Relaxed surfaces of ZrNb3C (Pnma)

Miller indices refer to the conventional cell with roughly a = 8.3 Å, b = 3.3 Å, c = 11.3 Å. A slab's termination, or an adsorbate's site, needn't be the most stable one. Unless it was free, the lattice is the bulk crystal's, which may come from another functional.

A (101) slab (8 C, 24 Nb and 8 Zr atoms), relaxed in LDA:
40
Lattice="3.2755 0 0 0 14.0277 0 0 0 27.6289" pbc="T T F"
Nb 0.819 5.938 7.59
Nb 0.819 13.568 8.062
Zr 0.819 3.27 8.3
Zr 0.819 9.62 8.552
C 2.457 4.996 8.875
Nb 2.457 7.407 9.194
Nb 2.457 12.015 9.43
Nb 2.457 0.851 9.587
C 2.457 9.579 10.348
Nb 0.819 5.561 10.37
C 0.819 13.396 10.417
Nb 2.457 3.553 10.776
Nb 0.819 11.043 11.214
Nb 0.819 8.177 11.266
Nb 0.819 1.547 11.639
C 0.819 4.009 12.374
Zr 2.457 13.351 12.389
Zr 2.457 5.894 12.899
Nb 2.457 9.604 12.871
Nb 2.457 2.721 13.47
Nb 0.819 11.307 14.158
Zr 0.819 8.133 14.73
Nb 0.819 4.424 14.758
Zr 0.819 0.677 15.24
C 2.457 10.019 15.255
Nb 2.457 12.481 15.99
Nb 2.457 2.985 16.415
Nb 2.457 5.85 16.363
Nb 0.819 10.475 16.853
C 2.457 0.631 17.212
C 0.819 4.449 17.28
Nb 2.457 8.466 17.259
Nb 0.819 13.177 18.042
Nb 0.819 2.013 18.198
Nb 0.819 6.62 18.435
C 0.819 9.032 18.754
Zr 2.457 4.408 19.077
Zr 2.457 10.758 19.329
Nb 2.457 0.46 19.566
Nb 2.457 8.09 20.039

A (101) slab with CNbZr beyond the crystal's formula (16 C, 46 Nb and 16 Zr atoms), relaxed in LDA:
78
Lattice="3.2755 0 0 0 28.0553 0 0 0 27.6289" pbc="T T F"
Nb 0.819 5.949 7.621
Nb 0.819 13.603 8.065
Nb 0.819 27.656 8.087
Zr 0.819 3.292 8.342
Zr 0.819 17.307 8.254
Zr 0.819 9.631 8.558
Zr 0.819 23.711 8.575
C 2.457 18.706 8.826
C 2.457 5.017 8.912
Nb 2.457 21.509 9.12
Nb 2.457 7.422 9.213
Nb 2.457 12.024 9.432
Nb 2.457 26.073 9.423
Nb 2.457 0.88 9.63
Nb 2.457 14.879 9.612
Nb 0.819 19.551 10.061
C 2.457 23.547 10.334
Nb 0.819 5.581 10.41
C 2.457 9.595 10.362
C 0.819 13.401 10.423
C 0.819 27.439 10.439
Nb 2.457 3.577 10.819
Nb 2.457 17.584 10.803
Nb 0.819 11.054 11.221
Nb 0.819 22.172 11.209
Nb 0.819 25.058 11.199
Nb 0.819 8.188 11.274
Nb 0.819 15.59 11.644
Nb 0.819 1.562 11.678
C 0.819 4.043 12.414
Zr 2.457 13.36 12.386
C 0.819 18.007 12.401
Zr 2.457 27.371 12.395
Zr 2.457 19.886 12.765
Nb 2.457 23.601 12.828
Nb 2.457 9.579 12.892
Zr 2.457 5.937 12.957
Nb 2.457 2.751 13.504
Nb 2.457 16.747 13.481
Nb 0.819 11.309 14.148
Nb 0.819 25.305 14.125
Nb 0.819 18.476 14.737
Zr 0.819 22.119 14.672
Nb 0.819 4.455 14.801
Zr 0.819 8.169 14.864
Zr 0.819 0.685 15.234
C 2.457 10.048 15.228
Zr 0.819 14.695 15.243
C 2.457 24.012 15.215
Nb 2.457 12.465 15.985
Nb 2.457 26.493 15.951
Nb 2.457 2.997 16.43
Nb 2.457 5.883 16.42
Nb 2.457 17.001 16.408
Nb 2.457 19.867 16.355
Nb 0.819 10.471 16.825
Nb 0.819 24.478 16.81
C 2.457 0.616 17.19
C 2.457 14.654 17.206
Nb 2.457 22.474 17.219
C 0.819 4.508 17.295
C 0.819 18.46 17.267
Nb 2.457 8.504 17.567
Nb 0.819 13.176 18.017
Nb 0.819 27.176 17.999
Nb 0.819 1.982 18.206
Nb 0.819 16.031 18.196
Nb 0.819 20.633 18.416
Nb 0.819 6.546 18.509
C 0.819 23.039 18.717
C 0.819 9.349 18.803
Zr 2.457 4.344 19.054
Zr 2.457 18.424 19.071
Zr 2.457 24.764 19.287
Zr 2.457 10.748 19.375
Nb 2.457 0.399 19.541
Nb 2.457 14.453 19.564
Nb 2.457 22.106 20.008

A (101) slab with CNbZr beyond the crystal's formula (8 C, 22 Nb and 8 Zr atoms), relaxed in LDA:
38
Lattice="3.2755 0 0 0 14.0277 0 0 0 26.6792" pbc="T T F"
Nb 0.819 13.673 7.615
Zr 0.819 3.336 7.83
Zr 0.819 9.686 8.098
C 2.457 4.731 8.416
Nb 2.457 7.479 8.66
Nb 2.457 12.06 8.944
Nb 2.457 0.891 9.178
Nb 0.819 5.543 9.668
C 2.457 9.528 9.857
C 0.819 13.419 9.964
Nb 2.457 3.578 10.382
Nb 0.819 8.153 10.735
Nb 0.819 11.039 10.718
Nb 0.819 1.575 11.215
Zr 2.457 13.354 11.912
C 0.819 4.023 11.974
Zr 2.457 5.901 12.37
Nb 2.457 9.551 12.361
Nb 2.457 2.746 13.048
Nb 0.819 11.282 13.631
Nb 0.819 4.477 14.318
Zr 0.819 8.127 14.309
C 2.457 10.005 14.705
Zr 0.819 0.674 14.767
Nb 2.457 12.452 15.464
Nb 2.457 5.874 15.945
Nb 2.457 2.989 15.961
Nb 0.819 10.449 16.297
C 2.457 0.609 16.716
C 0.819 4.5 16.823
Nb 2.457 8.485 17.011
Nb 0.819 13.137 17.501
Nb 0.819 1.968 17.736
Nb 0.819 6.549 18.019
C 0.819 9.297 18.263
Zr 2.457 4.342 18.581
Zr 2.457 10.692 18.85
Nb 2.457 0.355 19.064

A (101) slab with Nb2Zr2 beyond the crystal's formula (14 C, 44 Nb and 16 Zr atoms), relaxed in LDA:
74
Lattice="6.5509 0 0 0 14.0277 0 0 0 26.6792" pbc="T T F"
Nb 0.821 13.579 7.617
Nb 4.094 13.584 7.617
Zr 0.704 3.167 7.896
Zr 4.213 3.168 7.893
Zr 0.817 9.659 8.138
Zr 4.096 9.659 8.142
C 5.735 4.719 8.385
Nb 5.732 7.41 8.686
Nb 2.455 7.513 8.712
Nb 2.458 12.02 8.982
Nb 5.732 12.015 8.968
Nb 2.457 0.857 9.147
Nb 5.734 0.861 9.159
Nb 0.835 5.536 9.63
Nb 4.077 5.534 9.624
C 2.455 9.541 9.932
C 5.733 9.502 9.893
C 0.822 13.401 9.971
C 4.093 13.403 9.971
Nb 2.459 3.585 10.303
Nb 5.733 3.592 10.386
Nb 0.818 8.135 10.772
Nb 4.095 8.136 10.77
Nb 0.816 11.025 10.759
Nb 4.099 11.025 10.761
Nb 0.822 1.579 11.179
Nb 4.092 1.578 11.179
C 4.087 4.018 11.946
Zr 2.457 13.356 11.924
Zr 5.732 13.352 11.945
C 0.828 4.016 11.951
Zr 2.455 5.897 12.347
Zr 5.734 5.9 12.339
Nb 2.456 9.544 12.401
Nb 5.732 9.544 12.393
Nb 2.457 2.747 13.011
Nb 5.732 2.739 13.02
Nb 0.819 11.288 13.66
Nb 4.094 11.28 13.668
Nb 0.819 4.484 14.286
Nb 4.095 4.484 14.278
Zr 0.817 8.128 14.34
Zr 4.096 8.131 14.332
Zr 0.819 0.675 14.734
C 2.464 10.009 14.734
C 5.723 10.012 14.728
Zr 4.094 0.672 14.756
Nb 2.458 12.449 15.5
Nb 5.728 12.449 15.5
Nb 2.452 3.003 15.919
Nb 5.735 3.003 15.921
Nb 2.456 5.892 15.909
Nb 5.733 5.893 15.908
Nb 0.817 10.436 16.293
Nb 4.092 10.442 16.376
C 2.458 0.624 16.708
C 5.729 0.627 16.708
C 4.096 4.487 16.747
C 0.817 4.526 16.787
Nb 5.716 8.491 17.049
Nb 2.474 8.494 17.056
Nb 0.817 13.166 17.52
Nb 4.094 13.171 17.532
Nb 0.819 2.013 17.711
Nb 4.093 2.007 17.698
Nb 4.096 6.515 17.967
Nb 0.819 6.617 17.994
C 0.816 9.308 18.294
Zr 2.455 4.368 18.537
Zr 5.734 4.369 18.541
Zr 2.338 10.859 18.786
Zr 5.847 10.861 18.783
Nb 2.457 0.444 19.062
Nb 5.73 0.449 19.062

A (101) slab with Nb2Zr6 beyond the crystal's formula (18 C, 56 Nb and 24 Zr atoms), relaxed in LDA:
98
Lattice="3.2755 0 0 0 28.0553 0 0 0 31.4904" pbc="T T F"
C 0.819 27.215 7.864
Zr 2.457 0.773 8.063
Zr 2.457 8.63 8.15
Zr 2.457 22.583 8.131
Nb 2.457 18.47 8.237
Nb 2.457 4.493 8.266
Zr 2.457 15.089 8.337
Nb 2.457 25.895 8.362
Nb 2.457 11.456 8.583
Nb 0.819 6.3 9.324
Nb 0.819 20.256 9.27
Nb 0.819 13.328 9.776
Nb 0.819 27.545 10.045
Zr 0.819 3.123 10.062
Zr 0.819 17.092 10.081
C 2.457 19.015 10.428
Zr 0.819 23.832 10.37
C 2.457 5.018 10.452
Zr 0.819 9.736 10.495
Nb 2.457 21.49 11.121
Nb 2.457 7.449 11.228
Nb 2.457 12.037 11.501
Nb 2.457 14.784 11.481
Nb 2.457 26.087 11.536
Nb 2.457 0.879 11.652
Nb 0.819 5.486 12.094
Nb 0.819 19.506 12.054
C 2.457 23.661 12.318
C 2.457 9.626 12.436
C 0.819 13.388 12.543
C 0.819 27.446 12.546
Nb 2.457 3.542 12.621
Nb 2.457 17.552 12.58
Nb 0.819 22.226 13.157
Nb 0.819 8.207 13.269
Nb 0.819 11.052 13.314
Nb 0.819 25.059 13.276
Nb 0.819 15.596 13.523
Nb 0.819 1.572 13.658
C 0.819 4.087 14.223
C 0.819 18.088 14.173
Zr 2.457 13.369 14.408
Zr 2.457 27.366 14.423
Zr 2.457 19.955 14.641
Zr 2.457 5.946 14.687
Nb 2.457 9.534 14.936
Nb 2.457 23.507 14.863
Nb 2.457 16.801 15.294
Nb 2.457 2.84 15.355
Nb 0.819 25.215 16.136
Nb 0.819 11.254 16.196
Nb 0.819 4.548 16.627
Nb 0.819 18.521 16.554
Zr 0.819 8.101 16.849
Zr 0.819 22.109 16.803
Zr 0.819 0.69 17.068
Zr 0.819 14.686 17.083
C 2.457 9.968 17.317
C 2.457 23.968 17.267
Nb 2.457 26.483 17.832
Nb 2.457 12.46 17.968
Nb 2.457 2.997 18.214
Nb 2.457 17.003 18.177
Nb 2.457 19.848 18.221
Nb 2.457 5.829 18.333
C 2.457 0.609 18.944
Nb 0.819 10.503 18.91
C 2.457 14.667 18.948
Nb 0.819 24.514 18.869
C 0.819 18.43 19.055
C 0.819 4.395 19.173
Nb 2.457 8.549 19.436
Nb 2.457 22.57 19.397
Nb 0.819 27.176 19.839
Nb 0.819 1.968 19.955
Nb 0.819 13.272 20.009
Nb 0.819 16.018 19.99
Nb 0.819 20.606 20.262
Nb 0.819 6.565 20.37
Zr 2.457 18.319 20.996
C 0.819 23.037 21.038
Zr 2.457 4.223 21.121
C 0.819 9.041 21.062
Nb 2.457 0.51 21.445
Zr 2.457 10.964 21.409
Zr 2.457 24.932 21.428
Nb 2.457 14.727 21.715
Nb 2.457 7.8 22.22
Nb 2.457 21.756 22.167
Nb 0.819 16.6 22.908
Nb 0.819 2.16 23.129
Zr 0.819 12.967 23.154
Nb 0.819 23.562 23.224
Nb 0.819 9.586 23.253
Zr 0.819 19.426 23.341
Zr 0.819 5.472 23.36
Zr 0.819 27.282 23.428
C 2.457 0.841 23.627

A (101) slab with C2Zr2 beyond the crystal's formula (16 C, 42 Nb and 16 Zr atoms), relaxed in LDA:
74
Lattice="3.2755 0 0 0 28.0553 0 0 0 26.6792" pbc="T T F"
Nb 0.819 27.7 7.603
Zr 0.819 17.713 7.696
Zr 0.819 3.367 7.834
Zr 0.819 23.692 8.1
Zr 0.819 9.737 8.222
C 2.457 4.764 8.423
C 2.457 18.947 8.479
Nb 2.457 7.509 8.662
Nb 2.457 21.472 8.696
Nb 2.457 12.406 8.924
Nb 2.457 26.089 8.93
Nb 2.457 0.903 9.159
Nb 2.457 14.814 9.236
Nb 0.819 5.577 9.675
Nb 0.819 19.53 9.82
C 2.457 23.546 9.858
C 0.819 27.457 9.946
C 2.457 9.4 9.981
C 0.819 13.4 10.232
Nb 2.457 17.428 10.238
Nb 2.457 3.597 10.382
Nb 0.819 11.074 10.637
Nb 0.819 22.192 10.744
Nb 0.819 25.076 10.707
Nb 0.819 8.125 10.85
Nb 0.819 1.587 11.194
Nb 0.819 15.54 11.273
C 0.819 18.073 11.841
Zr 2.457 27.393 11.894
C 0.819 3.992 11.983
Zr 2.457 13.284 11.998
Zr 2.457 5.877 12.395
Nb 2.457 9.635 12.376
Zr 2.457 19.917 12.37
Nb 2.457 23.608 12.361
Nb 2.457 2.714 13.047
Nb 2.457 16.806 12.984
Nb 0.819 25.341 13.632
Nb 0.819 11.249 13.695
Nb 0.819 4.447 14.318
Zr 0.819 8.138 14.309
Nb 0.819 18.42 14.303
Zr 0.819 22.178 14.284
Zr 0.819 14.772 14.681
C 2.457 24.063 14.696
Zr 0.819 0.662 14.785
C 2.457 9.982 14.838
Nb 2.457 12.516 15.406
Nb 2.457 26.469 15.486
Nb 2.457 19.93 15.83
Nb 2.457 5.864 15.935
Nb 2.457 2.98 15.972
Nb 2.457 16.981 16.042
Nb 0.819 24.458 16.297
Nb 0.819 10.627 16.442
C 2.457 14.656 16.447
C 2.457 0.598 16.733
C 0.819 18.655 16.698
C 0.819 4.509 16.822
Nb 2.457 8.526 16.859
Nb 2.457 22.479 17.004
Nb 0.819 13.241 17.443
Nb 0.819 27.152 17.52
Nb 0.819 1.966 17.749
Nb 0.819 15.65 17.755
Nb 0.819 6.583 17.984
Nb 0.819 20.546 18.017
C 0.819 9.108 18.2
C 0.819 23.291 18.256
Zr 2.457 18.318 18.457
Zr 2.457 4.363 18.58
Zr 2.457 24.688 18.845
Zr 2.457 10.342 18.983
Nb 2.457 0.355 19.076

A (101) slab with Nb2Zr2 beyond the crystal's formula (8 C, 26 Nb and 10 Zr atoms), relaxed in LDA:
44
Lattice="3.2755 0 0 0 14.0277 0 0 0 30.5173" pbc="T T F"
Zr 2.457 1.418 7.865
Nb 2.457 4.359 7.876
Nb 0.819 6.085 8.919
Nb 0.819 13.7 9.224
Zr 0.819 3.046 9.821
Zr 0.819 9.688 10.006
C 2.457 4.939 10.109
Nb 2.457 7.442 10.668
Nb 2.457 12.102 10.829
Nb 2.457 0.77 11.075
Nb 0.819 5.5 11.696
C 2.457 9.597 11.826
C 0.819 13.355 12.057
Nb 2.457 3.533 12.228
Nb 0.819 11.075 12.647
Nb 0.819 8.191 12.722
Nb 0.819 1.541 13.104
C 0.819 4.041 13.81
Zr 2.457 13.322 13.903
Zr 2.457 5.912 14.279
Nb 2.457 9.587 14.324
Nb 2.457 2.756 14.909
Nb 0.819 11.272 15.608
Nb 0.819 4.44 16.194
Zr 0.819 8.115 16.238
Zr 0.819 0.706 16.615
C 2.457 9.987 16.707
Nb 2.457 12.487 17.413
Nb 2.457 5.837 17.796
Nb 2.457 2.953 17.87
Nb 0.819 10.494 18.289
C 2.457 0.673 18.46
C 0.819 4.431 18.691
Nb 2.457 8.527 18.822
Nb 0.819 13.258 19.443
Nb 0.819 1.926 19.689
Nb 0.819 6.585 19.849
C 0.819 9.089 20.409
Zr 2.457 4.339 20.512
Zr 2.457 10.982 20.697
Nb 2.457 0.328 21.293
Nb 2.457 7.943 21.598
Nb 0.819 9.668 22.642
Zr 0.819 12.61 22.652

A (101) slab with C2Nb2Zr2 beyond the crystal's formula (8 C, 20 Nb and 8 Zr atoms), relaxed in LDA:
36
Lattice="3.2755 0 0 0 14.0277 0 0 0 26.3458" pbc="T T F"
Zr 0.819 3.713 7.531
Zr 0.819 9.705 8.073
C 2.457 4.951 8.315
Nb 2.457 7.459 8.558
Nb 2.457 12.401 8.754
Nb 2.457 0.787 9.062
Nb 0.819 5.517 9.664
C 2.457 9.393 9.825
Nb 2.457 3.404 10.057
C 0.819 13.4 10.061
Nb 0.819 11.079 10.47
Nb 0.819 8.135 10.701
Nb 0.819 1.515 11.091
C 0.819 4.028 11.664
Zr 2.457 13.289 11.827
Zr 2.457 5.875 12.222
Nb 2.457 9.661 12.22
Nb 2.457 2.759 12.808
Nb 0.819 11.268 13.538
Nb 0.819 4.366 14.125
Zr 0.819 8.152 14.123
Zr 0.819 0.739 14.519
C 2.457 10 14.682
Nb 2.457 12.513 15.255
Nb 2.457 5.892 15.644
Nb 2.457 2.949 15.875
C 2.457 0.628 16.285
Nb 0.819 10.623 16.289
C 0.819 4.635 16.521
Nb 2.457 8.51 16.682
Nb 0.819 13.24 17.284
Nb 0.819 1.626 17.591
Nb 0.819 6.568 17.788
C 0.819 9.077 18.03
Zr 2.457 4.323 18.273
Zr 2.457 10.314 18.814

A (101) slab with Nb2Zr6 beyond the crystal's formula (18 C, 56 Nb and 24 Zr atoms), relaxed in LDA:
98
Lattice="6.5509 0 0 0 14.0277 0 0 0 31.4904" pbc="T T F"
C 4.095 13.144 7.855
Zr 2.458 8.577 8.15
Zr 5.731 8.578 8.15
Zr 2.576 0.835 8.191
Zr 5.613 0.835 8.192
Nb 2.463 4.465 8.251
Nb 5.726 4.467 8.25
Nb 2.563 11.748 8.455
Nb 5.625 11.749 8.454
Nb 0.819 6.256 9.286
Nb 4.094 6.258 9.292
Nb 0.819 13.376 9.786
Zr 0.819 3.078 10.033
Zr 4.095 3.075 10.066
Nb 4.094 13.435 10.057
C 2.455 4.994 10.436
C 5.734 4.994 10.436
Zr 0.819 9.801 10.396
Zr 4.094 9.8 10.423
Nb 2.454 7.468 11.162
Nb 5.734 7.468 11.161
Nb 2.433 12.053 11.547
Nb 5.755 12.052 11.548
Nb 2.422 0.813 11.578
Nb 5.766 0.813 11.578
Nb 0.819 5.483 12.063
Nb 4.095 5.482 12.065
C 2.456 9.639 12.364
C 5.733 9.64 12.364
C 4.094 13.411 12.55
Nb 2.451 3.53 12.589
Nb 5.738 3.53 12.591
C 0.819 13.4 12.611
Nb 0.819 8.209 13.194
Nb 4.094 8.205 13.194
Nb 0.819 11.037 13.314
Nb 4.094 11.034 13.309
Nb 0.819 1.567 13.602
Nb 4.094 1.589 13.59
C 0.82 4.075 14.19
C 4.093 4.084 14.185
Zr 2.461 13.354 14.427
Zr 5.727 13.356 14.43
Zr 2.457 5.942 14.651
Zr 5.731 5.941 14.653
Nb 2.458 9.488 14.9
Nb 5.731 9.491 14.906
Nb 2.462 2.818 15.321
Nb 5.727 2.819 15.32
Nb 0.824 11.208 16.17
Nb 4.089 11.21 16.17
Nb 0.82 4.537 16.584
Nb 4.093 4.539 16.59
Zr 0.819 8.086 16.837
Zr 4.094 8.085 16.839
Zr 0.824 0.672 17.06
Zr 4.089 0.673 17.063
C 2.457 9.943 17.306
C 5.731 9.952 17.301
Nb 2.456 12.438 17.901
Nb 5.732 12.46 17.888
Nb 2.457 2.994 18.181
Nb 5.732 2.991 18.176
Nb 2.457 5.822 18.296
Nb 5.732 5.819 18.296
C 2.457 0.617 18.941
C 5.732 0.628 18.88
Nb 0.813 10.498 18.9
Nb 4.1 10.498 18.901
C 0.818 4.388 19.126
C 4.094 4.389 19.126
Nb 2.456 8.546 19.426
Nb 5.732 8.545 19.428
Nb 0.795 1.975 19.942
Nb 4.118 1.975 19.943
Nb 0.785 13.214 19.912
Nb 4.129 13.214 19.912
Nb 0.816 6.56 20.329
Nb 4.097 6.56 20.328
Zr 2.456 4.228 21.068
Zr 5.732 4.227 21.095
C 0.817 9.034 21.054
C 4.096 9.034 21.054
Nb 2.457 0.592 21.433
Zr 2.456 10.953 21.425
Zr 5.732 10.95 21.457
Nb 5.732 0.651 21.705
Nb 2.457 7.77 22.199
Nb 5.732 7.772 22.204
Nb 0.925 2.279 23.036
Nb 3.988 2.279 23.035
Nb 0.825 9.56 23.24
Nb 4.088 9.563 23.24
Zr 0.82 5.449 23.34
Zr 4.092 5.451 23.341
Zr 0.938 13.192 23.299
Zr 3.975 13.193 23.299
C 2.456 0.883 23.636
